Relaxed structures: Im-3m Ra(111) on P63/mmc Ru(0001)

1 cell of Ra(111) on 7 of Ru(0001), with [1-10] along [5-4-10]; the film is strained by −2.8% and −2.8% in the plane and +0.8% along its normal. The learned potential PET-MAD placed the film on the substrate, for up to three pairs of terminations. DFT then relaxed up to 6 Å on each side of the interface, with the rest of the substrate held and the rest of the film rigid, and the same atoms of each slab alone.

The interface (Ra8Ru42), relaxed in r2SCAN+rVV10:
50
Lattice="-1.3496 7.0126 0 -5.3983 -4.6751 0 0 0 35.84" pbc="T T F"
Ru -5.397 -3.118 6.685
Ru -4.048 -0.78 6.685
Ru -1.349 -0.78 6.685
Ru -5.397 1.557 6.685
Ru -2.698 1.557 6.685
Ru -4.048 3.895 6.685
Ru -1.349 3.895 6.685
Ru -5.398 -1.558 8.737
Ru -2.699 -1.558 8.737
Ru -4.049 0.779 8.737
Ru -1.349 0.78 8.737
Ru -5.398 3.117 8.737
Ru -2.699 3.117 8.737
Ru -1.349 5.455 8.737
Ru -5.399 -3.118 10.888
Ru -4.049 -0.78 10.888
Ru -1.35 -0.78 10.888
Ru -5.399 1.557 10.888
Ru -2.7 1.557 10.888
Ru -4.049 3.895 10.888
Ru -1.35 3.895 10.888
Ru -5.405 -1.557 13.035
Ru -2.702 -1.556 13.037
Ru -4.051 0.786 13.039
Ru -1.352 0.783 13.034
Ru -5.408 3.115 13.039
Ru -2.701 3.114 13.035
Ru -1.348 5.452 13.039
Ru -4.068 -0.773 15.138
Ru -1.341 -0.762 15.137
Ru -4.045 3.883 15.135
Ru -5.411 -3.111 15.154
Ru -5.401 1.559 15.175
Ru -2.695 1.564 15.154
Ru -1.352 3.891 15.154
Ru -2.697 -1.556 17.16
Ru -5.386 -1.544 17.247
Ru -4.006 0.756 17.222
Ru -1.353 0.771 17.246
Ru -2.714 3.129 17.239
Ru -5.396 3.177 17.216
Ru -1.402 5.434 17.221
Ra -5.439 1.603 19.812
Ra -2.727 -1.52 20.076
Ra -1.356 2.395 20.268
Ra -4.793 1.559 23.603
Ra -2.108 -1.545 24.949
Ra -0.754 2.349 26.576
Ra -4.789 1.565 27.792
Ra -2.084 -1.556 29.601

The strained slab of Im-3m Ra(111) alone (Ra8), relaxed in r2SCAN+rVV10:
8
Lattice="-1.3496 7.0126 0 -5.3983 -4.6751 0 0 0 24" pbc="T T F"
Ra -4.838 1.699 6.587
Ra -2.143 -1.425 8.452
Ra -0.794 2.467 9.637
Ra -4.848 1.675 11.119
Ra -2.147 -1.439 12.785
Ra -0.793 2.455 14.413
Ra -4.828 1.671 15.629
Ra -2.123 -1.45 17.437
